Relaxed structures from a DFT study of N on O's site in amorphous In-Ga-Zn oxide (In:Ga:Zn = 3:1:2)

They can include metastable forms and reference structures, such as a clean host or a free molecule. Learned potentials proposed many of the starting structures, and made any amorphous part.

A periodic cell (Ga12In36NO95Zn24, charge +1), relaxed in r2SCAN:
168
Lattice="12.8635 0 0 0 12.8635 0 0 0 12.8635" pbc="T T T"
Ga 12.091 9.957 0.108
In 12.791 4.523 0.24
Zn 3.214 5.83 0.203
O 12.081 7.998 0.324
Zn 4.223 8.799 0.322
O 10.215 9.862 0.282
O 6.501 1.398 0.415
O 10.899 3.233 0.445
In 9.91 7.855 0.381
O 6.211 8.957 0.374
In 3.593 12.298 0.398
O 1.371 3.139 0.569
O 1.308 6.295 0.577
O 4.417 4.118 0.771
O 2.983 10.284 0.762
In 6.735 10.958 0.805
O 3.522 1.392 1.005
In 9.65 4.777 1.182
Zn 8.369 1.411 1.263
O 7.974 3.449 1.305
O 4.299 7.109 1.305
O 8.492 11.864 1.31
In 6.425 6.877 1.393
O 0.131 0.598 1.542
O 8.524 6.807 1.607
Zn 11.565 1.951 1.704
O 0.127 10.435 1.669
Zn 1.803 1.857 1.914
O 11.71 5.333 1.892
N 5.229 11.867 1.941
In 12.829 7.177 2.129
Ga 1.855 10.078 2.206
In 5.436 1.12 2.252
O 9.913 1.047 2.6
Ga 4.435 4.278 2.585
O 10.72 7.9 2.739
O 1.767 8.375 2.887
O 5.085 10.799 2.942
Ga 9.226 12.133 2.926
O 6.038 5.342 2.977
O 2.993 5.182 3.176
In 12.705 12.049 3.167
O 9.338 4.815 3.292
In 3.477 7.214 3.281
O 7.301 1.562 3.368
O 12.118 2.75 3.418
In 7.443 3.674 3.352
O 10.793 11.366 3.386
O 1.876 11.523 3.397
O 4.931 2.753 3.456
Ga 9.407 6.776 3.504
O 2.142 2 3.757
Zn 10.908 9.457 3.847
In 11.616 4.771 4.037
O 0.248 6.427 4.062
O 5.161 7.91 4.168
O 7.924 11.797 4.245
O 7.979 7.585 4.286
Zn 6.429 10.521 4.291
In 10.648 1.627 4.537
Zn 1.755 5.22 4.648
Zn 3.731 1.868 4.809
Ga 0.718 2.177 4.835
O 12.498 0.541 4.905
In 6.438 6.327 4.979
O 12.525 9.625 4.998
Zn 7.484 0.717 5.087
Ga 2.698 11.458 5.056
O 4.058 12.746 5.121
O 10.398 6.206 5.153
In 1.073 8.152 5.22
O 0.478 4.023 5.376
O 7.164 4.218 5.362
O 2.717 6.767 5.43
O 2.745 9.608 5.408
O 9.723 9.822 5.375
O 10.638 3.418 5.643
O 9.343 0.725 5.854
Zn 9.296 11.602 5.858
O 6.587 9.539 5.954
In 4.531 8.687 6.066
In 8.526 8.406 6.255
O 4.301 2.527 6.548
In 9.22 4.732 6.502
O 1.357 1.809 6.619
Zn 11.499 9.812 6.636
O 7.989 6.381 6.697
Zn 11.313 6.863 6.719
O 1.785 11.812 6.659
O 5.305 6.729 6.755
O 6.612 0.903 6.877
In 6.276 3.117 6.935
O 0.285 7.296 7.029
In 0.074 0.075 7.146
In 4.6 12.854 7.129
In 12.288 3.683 7.172
Zn 3.395 6.228 7.208
O 4.463 10.677 7.255
O 11.161 11.648 7.256
O 10.368 8.412 7.515
Zn 9.82 1.737 7.621
O 8.431 3.102 7.694
O 8.255 11.416 7.685
O 11.733 1.745 7.814
O 10.999 5.211 7.785
O 3.333 8.264 7.926
In 2.388 10.222 7.887
In 2.673 2.75 8.01
In 6.48 10.166 8.018
O 3.239 4.78 8.447
In 6.78 6.46 8.389
O 7.68 8.525 8.415
Ga 7.469 0.235 8.502
O 0.387 9.768 8.501
Ga 9.91 11.673 8.613
O 3.658 0.911 8.745
O 0.789 3.694 8.744
O 6.222 4.32 8.661
Ga 0.224 7.94 8.746
O 5.926 12.022 8.901
O 9.276 0.485 9.075
O 0.34 12.693 9.324
Zn 7.681 3.257 9.529
O 8.897 6.148 9.467
In 9.634 8.353 9.506
In 12.761 2.05 9.825
O 1.572 7.142 9.772
O 6.871 1.402 9.873
Zn 1.631 5.1 9.879
O 11.623 7.493 9.877
In 3.831 7.9 9.922
O 2.953 11.018 9.864
O 10.912 3.318 9.959
Zn 4.623 4.742 9.976
In 10.977 5.407 9.98
O 5.417 6.586 9.967
O 10.297 10.536 9.997
Zn 12.441 10.897 10.024
Zn 2.172 0.097 10.088
Zn 4.915 1.396 10.15
O 5.465 9.553 10.093
Ga 4.775 11.268 10.184
O 2.05 2.053 10.482
O 4.925 3.044 11.12
O 12.79 5.304 11.168
O 8.175 3.673 11.325
O 3.01 5.008 11.306
In 8.102 5.951 11.347
Zn 6.969 9.221 11.299
O 8.551 8.152 11.396
O 0.326 9.58 11.43
In 10.065 2.383 11.543
O 4.841 12.536 11.508
Zn 7.08 0.416 11.617
Zn 2.113 10.265 11.615
O 12.109 1.489 11.688
In 0.616 7.374 11.674
O 3.025 8.457 11.705
O 7.497 11.224 11.674
In 9.606 11.552 12.108
O 11.758 11.68 12.137
O 1.779 12.325 12.071
O 9.029 0.76 12.235
In 3.036 2.982 12.172
O 10.024 5.893 12.259
Ga 0.105 0.14 12.556
O 6.532 5.656 12.579
In 6.365 3.519 12.662

A periodic cell (Ga12In36NO95Zn24, charge +1), relaxed in HSE06:
168
Lattice="12.8635 0 0 0 12.8635 0 0 0 12.8635" pbc="T T T"
Ga 12.077 9.954 0.123
In 12.795 4.52 0.247
Zn 3.182 5.842 0.196
Zn 4.245 8.832 0.348
O 10.201 9.863 0.285
O 6.516 1.427 0.393
In 9.876 7.871 0.427
O 12.042 8 0.351
O 6.235 8.982 0.382
In 3.598 12.283 0.388
O 10.906 3.238 0.451
O 1.27 6.319 0.54
O 1.396 3.178 0.587
O 4.435 4.121 0.76
O 2.988 10.293 0.81
In 6.747 10.976 0.805
O 3.52 1.373 0.981
In 9.665 4.777 1.202
Zn 8.374 1.434 1.27
O 7.978 3.472 1.299
O 4.3 7.116 1.298
O 8.501 11.867 1.32
In 6.413 6.861 1.369
O 0.13 0.599 1.535
O 8.486 6.842 1.639
Zn 11.567 1.954 1.714
O 0.119 10.437 1.675
Zn 1.814 1.859 1.903
O 11.725 5.316 1.905
N 5.248 11.889 1.925
In 12.82 7.164 2.127
In 5.444 1.136 2.203
Ga 1.839 10.072 2.223
O 9.921 1.046 2.616
Ga 4.44 4.279 2.569
O 10.704 7.887 2.754
O 1.765 8.362 2.885
O 5.114 10.858 2.934
Ga 9.242 12.135 2.929
O 6.033 5.342 2.971
O 3.004 5.19 3.157
In 12.696 12.063 3.151
In 7.441 3.693 3.339
O 9.331 4.824 3.288
In 3.474 7.213 3.275
O 7.295 1.593 3.35
O 4.91 2.734 3.411
O 12.111 2.754 3.427
O 10.801 11.36 3.396
O 1.837 11.501 3.43
Ga 9.396 6.771 3.52
O 2.133 1.996 3.752
Zn 10.906 9.448 3.872
In 11.622 4.768 4.046
O 0.247 6.42 4.051
O 5.141 7.895 4.179
O 7.94 11.813 4.244
O 7.982 7.566 4.333
Zn 6.445 10.543 4.296
In 10.655 1.627 4.543
Zn 1.754 5.213 4.622
Zn 3.736 1.858 4.79
Ga 0.712 2.171 4.824
O 12.491 0.542 4.894
In 6.431 6.328 4.98
O 12.51 9.559 5.029
Zn 7.5 0.739 5.069
Ga 2.664 11.452 5.082
O 10.405 6.183 5.157
In 1.076 8.127 5.231
O 4.016 12.743 5.164
O 7.15 4.23 5.343
O 0.479 4.015 5.375
O 2.71 6.753 5.424
O 2.74 9.6 5.422
O 9.706 9.808 5.398
O 10.641 3.409 5.643
O 9.348 0.726 5.844
Zn 9.287 11.597 5.863
O 6.572 9.544 5.955
In 4.528 8.694 6.064
In 8.52 8.39 6.279
O 4.299 2.613 6.494
In 9.232 4.723 6.498
O 1.341 1.808 6.609
Zn 11.479 9.804 6.649
O 8.001 6.357 6.721
O 5.313 6.747 6.748
Zn 11.322 6.848 6.726
O 1.739 11.785 6.671
O 6.593 0.923 6.861
In 6.271 3.137 6.918
O 0.296 7.279 7.043
In 4.604 12.835 7.142
In 0.062 0.075 7.157
In 12.313 3.652 7.17
Zn 3.405 6.235 7.203
O 4.457 10.669 7.259
O 11.155 11.642 7.268
O 10.369 8.386 7.528
Zn 9.821 1.737 7.614
O 8.428 3.107 7.675
O 8.239 11.414 7.684
O 11.737 1.74 7.818
O 11.026 5.177 7.772
In 2.687 2.769 7.938
O 3.328 8.267 7.934
In 2.39 10.221 7.893
In 6.482 10.161 8.017
O 3.231 4.777 8.435
In 6.77 6.457 8.379
O 7.686 8.514 8.399
Ga 7.455 0.245 8.479
O 0.412 9.749 8.526
O 6.227 4.325 8.642
Ga 9.892 11.67 8.613
O 3.666 0.968 8.704
O 0.812 3.657 8.747
Ga 0.255 7.927 8.75
O 5.912 12.034 8.873
O 9.255 0.481 9.049
O 0.333 12.695 9.327
Zn 7.671 3.253 9.519
O 8.948 6.144 9.492
In 9.643 8.337 9.511
In 12.782 2.036 9.838
O 1.569 7.139 9.822
O 2.959 11.043 9.838
O 6.865 1.398 9.863
Zn 1.639 5.091 9.884
In 10.986 5.377 9.931
O 5.403 6.587 9.932
O 11.643 7.471 9.879
In 3.853 7.92 9.913
O 10.927 3.299 9.967
Zn 4.614 4.74 9.968
O 10.299 10.529 9.982
Zn 12.427 10.877 10.02
Zn 2.169 0.088 10.097
Zn 4.907 1.4 10.148
O 5.513 9.578 10.053
Ga 4.777 11.267 10.166
O 2.046 2.007 10.551
O 4.933 3.051 11.118
O 12.75 5.276 11.17
O 8.191 3.678 11.312
O 3.005 4.989 11.313
Zn 6.985 9.241 11.311
In 8.147 5.948 11.36
O 8.56 8.151 11.384
O 0.309 9.561 11.452
O 4.826 12.524 11.495
Zn 7.113 0.438 11.606
In 10.086 2.392 11.556
In 0.474 7.348 11.647
Zn 2.1 10.252 11.614
O 12.113 1.477 11.69
O 3.133 8.559 11.671
O 7.516 11.246 11.69
In 9.608 11.566 12.143
O 1.77 12.282 12.088
O 9.053 0.773 12.242
In 3.046 2.979 12.177
O 11.745 11.674 12.156
O 10.012 5.918 12.332
Ga 0.106 0.125 12.553
In 6.376 3.537 12.644
O 6.556 5.664 12.555

A periodic cell (Ga12In36O96Zn24), relaxed in r2SCAN:
168
Lattice="12.8635 0 0 0 12.8635 0 0 0 12.8635" pbc="T T T"
O 5.974 9.017 0.035
Ga 12.053 10 0.103
Zn 3.247 5.839 0.25
O 6.474 1.55 0.311
In 12.796 4.567 0.253
O 12.083 8.048 0.336
Zn 4.092 8.787 0.257
In 3.61 12.33 0.275
O 10.91 3.286 0.443
O 10.192 9.928 0.369
In 9.909 7.909 0.455
O 1.366 3.173 0.562
O 1.321 6.335 0.606
O 4.41 4.15 0.775
O 2.972 10.348 0.778
O 3.477 1.4 0.956
In 6.762 10.738 1.067
Zn 8.33 1.405 1.24
In 9.644 4.818 1.197
O 8.008 3.457 1.316
O 4.287 7.171 1.342
O 8.408 12.041 1.314
O 0.119 0.637 1.529
In 6.498 7.3 1.533
O 0.104 10.5 1.645
O 5.214 12.026 1.627
Zn 11.552 2.001 1.707
O 8.619 6.77 1.674
Zn 1.796 1.896 1.908
O 11.717 5.362 1.906
In 5.433 1.172 2.098
In 12.815 7.205 2.147
Ga 1.814 10.113 2.188
O 7.125 9.214 2.402
O 9.951 1.065 2.606
Ga 4.487 4.327 2.594
O 10.758 7.918 2.812
O 1.734 8.416 2.9
Ga 9.234 12.155 2.915
O 6.059 5.346 3.031
In 12.67 12.105 3.14
O 2.991 5.167 3.17
O 7.266 1.539 3.306
In 7.457 3.672 3.346
O 9.385 4.781 3.336
In 3.438 7.208 3.28
O 4.899 2.727 3.39
O 12.12 2.772 3.432
O 10.788 11.368 3.449
O 1.822 11.521 3.42
Ga 9.423 6.764 3.53
O 2.116 2.014 3.752
In 11.614 4.781 4.049
Zn 10.895 9.455 3.969
O 0.26 6.421 4.069
O 5.124 7.837 4.205
Zn 7.507 9.683 4.196
O 7.965 11.763 4.217
O 7.997 7.476 4.415
In 10.629 1.641 4.541
Zn 1.761 5.195 4.644
Zn 3.735 1.868 4.764
Ga 0.704 2.193 4.842
O 12.483 0.559 4.909
Zn 7.46 0.625 5.02
In 6.4 6.269 5.031
O 12.471 9.57 5.125
Ga 2.623 11.463 5.084
O 3.973 12.748 5.114
O 10.405 6.201 5.2
In 1.07 8.128 5.23
O 9.382 9.727 5.192
O 0.474 4.031 5.408
O 7.196 4.179 5.374
O 2.699 6.746 5.435
O 2.731 9.604 5.416
O 10.652 3.41 5.68
O 9.329 0.724 5.845
Zn 9.345 11.557 5.83
In 4.577 8.718 6.045
O 6.657 9.351 6.035
In 8.587 8.28 6.441
O 4.3 2.558 6.503
In 9.22 4.698 6.524
O 1.352 1.799 6.617
Zn 11.322 6.865 6.749
O 1.682 11.767 6.664
O 6.612 0.905 6.835
O 7.979 6.304 6.804
O 5.3 6.713 6.807
In 6.283 3.102 6.942
Zn 11.787 9.82 6.904
In 0.034 0.109 7.141
O 0.296 7.271 7.056
In 4.623 12.855 7.088
In 12.267 3.715 7.203
Zn 3.391 6.246 7.213
O 4.462 10.685 7.211
O 11.111 11.642 7.195
O 10.425 8.477 7.538
Zn 9.801 1.722 7.596
O 8.421 3.091 7.733
O 8.255 11.409 7.655
O 11.716 1.766 7.837
O 10.975 5.234 7.832
O 3.328 8.27 7.92
In 2.392 10.203 7.856
In 2.675 2.765 7.972
In 6.507 10.151 7.986
O 3.218 4.787 8.448
Ga 7.464 0.253 8.481
In 6.76 6.448 8.463
O 7.719 8.522 8.529
O 0.34 9.749 8.462
Ga 9.883 11.664 8.593
O 3.66 0.931 8.7
O 0.79 3.696 8.748
O 6.192 4.313 8.667
Ga 0.221 7.907 8.773
O 5.932 12.03 8.837
O 9.268 0.477 9.055
O 0.304 12.694 9.315
Zn 7.65 3.276 9.566
O 8.882 6.2 9.552
In 9.656 8.392 9.578
In 12.749 2.073 9.836
O 1.573 7.136 9.771
O 2.915 11.037 9.811
O 6.863 1.412 9.855
Zn 1.613 5.1 9.898
O 11.621 7.51 9.898
In 3.825 7.929 9.926
Zn 2.162 0.122 10.038
O 10.911 3.354 9.982
Zn 4.584 4.746 9.973
O 5.385 6.586 10.023
O 5.431 9.58 9.971
O 10.32 10.537 9.964
Zn 12.386 10.943 10.045
Zn 4.909 1.457 10.122
In 10.93 5.443 10.056
Ga 4.749 11.293 10.092
O 2.047 2.057 10.481
O 4.919 3.099 11.113
O 12.792 5.346 11.184
Zn 6.957 9.341 11.238
O 8.147 3.782 11.338
O 2.985 5.04 11.333
In 8.066 6.078 11.438
O 0.267 9.624 11.405
O 4.785 12.601 11.375
O 8.564 8.253 11.462
Zn 7.005 0.39 11.646
In 10.042 2.44 11.559
Zn 2.05 10.329 11.575
O 12.096 1.522 11.693
In 0.656 7.413 11.7
O 2.876 8.495 11.657
O 7.463 11.263 11.756
O 1.74 12.334 12.028
O 11.7 11.723 12.145
O 9.004 0.824 12.209
In 3.038 3.004 12.171
In 9.528 11.615 12.209
O 10.035 5.951 12.267
Ga 0.078 0.163 12.549
In 6.372 3.668 12.683
O 6.588 5.819 12.787

A periodic cell (Ga12In36O96Zn24), relaxed in HSE06:
168
Lattice="12.8635 0 0 0 12.8635 0 0 0 12.8635" pbc="T T T"
O 5.987 9.045 0.039
Ga 12.049 9.998 0.111
O 6.488 1.579 0.305
In 12.804 4.574 0.256
Zn 3.242 5.835 0.254
O 12.075 8.047 0.346
Zn 4.097 8.804 0.266
In 3.605 12.326 0.263
O 10.19 9.915 0.375
O 10.918 3.293 0.452
In 9.909 7.907 0.452
O 1.38 3.2 0.567
O 1.312 6.354 0.59
O 4.427 4.153 0.775
O 2.987 10.36 0.81
O 3.468 1.392 0.928
In 6.752 10.753 1.092
In 9.656 4.828 1.201
Zn 8.329 1.44 1.268
O 8.011 3.491 1.315
O 4.303 7.182 1.342
O 8.409 12.032 1.343
O 0.113 0.638 1.524
In 6.507 7.326 1.492
O 0.112 10.505 1.64
O 5.221 12.059 1.605
Zn 11.552 2.006 1.721
O 8.612 6.795 1.673
Zn 1.804 1.903 1.899
O 11.73 5.357 1.905
In 5.428 1.198 2.059
In 12.811 7.199 2.147
Ga 1.812 10.109 2.196
O 7.077 9.223 2.415
O 9.952 1.066 2.629
Ga 4.492 4.324 2.593
O 10.762 7.907 2.824
O 1.742 8.409 2.897
Ga 9.245 12.16 2.935
O 6.054 5.329 3.052
In 12.67 12.113 3.128
O 3.004 5.18 3.161
O 7.258 1.579 3.294
In 7.47 3.7 3.343
O 9.389 4.796 3.323
In 3.443 7.21 3.274
O 4.861 2.703 3.36
O 12.108 2.783 3.444
O 10.802 11.366 3.44
O 1.797 11.501 3.444
Ga 9.424 6.766 3.533
O 2.102 2.01 3.749
Zn 10.896 9.452 3.982
In 11.615 4.784 4.053
O 0.259 6.414 4.058
O 5.102 7.829 4.228
Zn 7.496 9.676 4.206
O 7.969 11.776 4.223
O 7.997 7.461 4.428
In 10.638 1.645 4.552
Zn 1.758 5.193 4.627
Zn 3.728 1.854 4.758
Ga 0.697 2.193 4.839
O 12.479 0.565 4.899
Zn 7.468 0.647 5.003
In 6.395 6.272 5.026
O 12.464 9.521 5.144
Ga 2.601 11.454 5.103
O 3.946 12.74 5.147
O 10.409 6.181 5.199
In 1.069 8.105 5.239
O 9.363 9.719 5.189
O 0.471 4.026 5.411
O 7.197 4.185 5.371
O 2.69 6.736 5.435
O 2.722 9.597 5.444
O 10.649 3.405 5.686
O 9.329 0.727 5.834
Zn 9.326 11.552 5.834
O 6.644 9.341 6.047
In 4.571 8.715 6.053
In 8.579 8.272 6.441
O 4.299 2.607 6.473
In 9.225 4.692 6.53
O 1.342 1.797 6.613
O 1.652 11.75 6.673
O 6.596 0.918 6.829
O 7.994 6.297 6.816
O 5.309 6.711 6.799
Zn 11.32 6.85 6.755
In 6.279 3.116 6.929
Zn 11.786 9.812 6.917
In 0.028 0.111 7.147
O 0.298 7.253 7.061
In 4.627 12.84 7.096
In 12.278 3.699 7.204
Zn 3.402 6.244 7.21
O 4.462 10.679 7.218
O 11.11 11.638 7.19
O 10.414 8.458 7.525
Zn 9.801 1.722 7.59
O 8.418 3.092 7.724
O 8.243 11.403 7.651
O 11.72 1.765 7.841
O 10.988 5.206 7.83
In 2.683 2.77 7.929
O 3.333 8.273 7.934
In 2.393 10.197 7.85
In 6.511 10.144 7.988
O 3.21 4.774 8.437
In 6.757 6.443 8.449
Ga 7.454 0.257 8.466
O 7.721 8.513 8.519
O 0.356 9.726 8.459
Ga 9.873 11.656 8.581
O 3.67 0.963 8.675
O 0.799 3.669 8.749
O 6.197 4.313 8.65
Ga 0.233 7.888 8.772
O 5.929 12.029 8.82
O 9.253 0.465 9.029
O 0.298 12.691 9.311
Zn 7.64 3.269 9.562
O 8.904 6.195 9.562
In 9.661 8.38 9.564
In 12.759 2.065 9.843
O 1.567 7.134 9.797
O 2.917 11.043 9.789
O 6.863 1.4 9.856
Zn 1.617 5.092 9.9
O 11.62 7.492 9.88
In 3.849 7.951 9.925
O 10.344 10.505 9.908
Zn 2.154 0.117 10.039
O 10.924 3.351 10.005
Zn 4.575 4.745 9.963
In 10.937 5.431 10.037
O 5.371 6.587 9.985
O 5.458 9.598 9.966
Zn 12.376 10.914 10.023
Zn 4.907 1.456 10.13
Ga 4.746 11.295 10.075
O 2.042 2.03 10.516
O 4.922 3.106 11.115
O 12.774 5.346 11.194
O 8.149 3.786 11.332
O 2.98 5.023 11.339
Zn 6.984 9.37 11.254
In 8.094 6.075 11.438
O 8.577 8.249 11.447
O 0.256 9.615 11.415
O 4.764 12.591 11.363
Zn 7.039 0.411 11.65
In 10.061 2.45 11.58
O 2.917 8.535 11.636
Zn 2.041 10.323 11.557
O 12.097 1.508 11.687
In 0.617 7.405 11.695
O 7.491 11.285 11.784
O 1.729 12.307 12.037
O 9.027 0.845 12.246
In 3.038 3.003 12.166
O 11.677 11.72 12.17
O 10.033 5.956 12.29
In 9.526 11.639 12.298
Ga 0.07 0.15 12.547
In 6.378 3.691 12.674
O 6.605 5.837 12.766

A periodic cell (Ga12In36NO95Zn24, net moment 1 μB), relaxed in r2SCAN:
168
Lattice="12.8635 0 0 0 12.8635 0 0 0 12.8635" pbc="T T T"
O 5.993 8.969 0.032
Ga 12.047 9.996 0.105
O 6.452 1.516 0.345
In 12.773 4.577 0.252
Zn 3.24 5.847 0.253
O 12.079 8.044 0.339
Zn 4.103 8.799 0.266
In 3.577 12.362 0.254
O 10.895 3.282 0.444
O 10.186 9.916 0.352
In 9.906 7.899 0.45
O 1.338 3.182 0.555
O 1.313 6.337 0.611
O 4.408 4.157 0.783
O 2.958 10.342 0.787
O 3.445 1.443 0.936
In 6.815 10.688 1.056
In 9.628 4.809 1.197
Zn 8.315 1.387 1.253
O 7.991 3.444 1.32
O 4.279 7.175 1.349
O 8.448 12.019 1.307
O 0.109 0.641 1.53
In 6.495 7.274 1.532
N 5.257 12.05 1.567
Zn 11.541 2.003 1.71
O 8.623 6.757 1.674
O 0.089 10.501 1.651
Zn 1.78 1.92 1.908
O 11.701 5.364 1.909
In 5.405 1.203 2.161
In 12.807 7.203 2.153
Ga 1.797 10.107 2.189
O 7.149 9.18 2.406
O 9.944 1.064 2.612
Ga 4.484 4.349 2.598
O 10.753 7.921 2.817
O 1.719 8.415 2.912
Ga 9.241 12.149 2.92
O 6.06 5.363 3.031
In 12.668 12.112 3.143
O 2.982 5.179 3.173
O 7.266 1.564 3.337
O 9.378 4.778 3.339
In 3.431 7.218 3.286
O 4.886 2.761 3.425
O 12.112 2.773 3.435
In 7.457 3.684 3.357
O 1.817 11.518 3.423
Ga 9.42 6.765 3.531
O 10.793 11.371 3.473
O 2.107 2.013 3.753
Zn 10.895 9.454 3.976
In 11.607 4.78 4.052
O 0.251 6.417 4.075
O 5.116 7.846 4.214
Zn 7.511 9.678 4.199
O 7.963 11.764 4.216
O 7.997 7.474 4.423
In 10.621 1.644 4.545
Zn 1.755 5.196 4.649
Zn 3.712 1.879 4.785
Ga 0.696 2.195 4.848
O 12.478 0.564 4.914
Zn 7.463 0.625 5.029
In 6.394 6.279 5.038
O 12.466 9.565 5.136
Ga 2.612 11.462 5.09
O 3.963 12.749 5.111
O 10.399 6.201 5.202
In 1.064 8.124 5.238
O 9.38 9.727 5.197
O 0.469 4.03 5.411
O 7.183 4.193 5.384
O 2.693 6.745 5.443
O 2.725 9.604 5.421
O 10.644 3.413 5.684
Zn 9.347 11.557 5.831
O 9.33 0.721 5.853
O 6.653 9.352 6.038
In 4.57 8.721 6.056
In 8.584 8.282 6.447
O 4.293 2.553 6.519
In 9.212 4.702 6.53
O 1.353 1.799 6.621
O 1.674 11.766 6.67
O 6.609 0.906 6.84
O 7.976 6.31 6.811
O 5.294 6.716 6.815
Zn 11.317 6.867 6.75
In 6.277 3.104 6.945
Zn 11.784 9.822 6.913
In 0.029 0.112 7.145
O 0.291 7.266 7.064
In 4.619 12.858 7.087
In 12.26 3.721 7.205
Zn 3.385 6.245 7.22
O 4.455 10.688 7.214
O 11.11 11.642 7.201
O 10.421 8.478 7.544
Zn 9.797 1.725 7.602
O 8.415 3.092 7.736
O 8.254 11.411 7.658
O 11.713 1.77 7.839
O 10.967 5.237 7.835
O 3.323 8.272 7.927
In 2.386 10.204 7.863
In 2.666 2.764 7.99
In 6.506 10.154 7.988
Ga 7.461 0.254 8.486
O 3.213 4.788 8.456
In 6.756 6.446 8.468
O 7.714 8.525 8.537
O 0.335 9.748 8.468
Ga 9.88 11.666 8.597
O 3.653 0.925 8.702
O 6.186 4.312 8.672
O 0.779 3.704 8.751
Ga 0.215 7.905 8.779
O 5.931 12.028 8.836
O 9.265 0.48 9.06
O 0.297 12.695 9.317
Zn 7.643 3.272 9.569
O 8.872 6.191 9.552
In 9.653 8.392 9.582
In 12.739 2.079 9.839
O 1.57 7.14 9.778
O 2.908 11.035 9.818
O 6.857 1.41 9.861
Zn 1.608 5.104 9.902
O 11.613 7.511 9.902
In 3.824 7.93 9.932
Zn 2.154 0.124 10.03
O 10.9 3.354 9.986
Zn 4.581 4.748 9.982
O 5.383 6.587 10.029
O 5.424 9.582 9.973
O 10.316 10.54 9.969
Zn 12.386 10.944 10.05
Zn 4.902 1.461 10.121
In 10.923 5.442 10.059
Ga 4.744 11.297 10.09
O 2.041 2.064 10.47
O 4.913 3.098 11.121
O 12.786 5.35 11.183
Zn 6.952 9.323 11.227
O 8.136 3.769 11.344
O 2.98 5.043 11.338
In 8.058 6.067 11.438
O 0.267 9.623 11.411
O 4.778 12.617 11.359
O 8.561 8.241 11.46
In 10.026 2.435 11.56
Zn 2.051 10.321 11.584
Zn 6.993 0.378 11.652
O 12.081 1.519 11.691
In 0.656 7.414 11.706
O 2.883 8.493 11.666
O 7.466 11.246 11.752
O 1.726 12.336 12.023
O 11.698 11.721 12.146
O 8.985 0.821 12.209
In 3.024 3.009 12.177
In 9.532 11.613 12.197
O 10.03 5.94 12.264
Ga 0.066 0.167 12.553
In 6.361 3.651 12.691
O 6.587 5.799 12.79
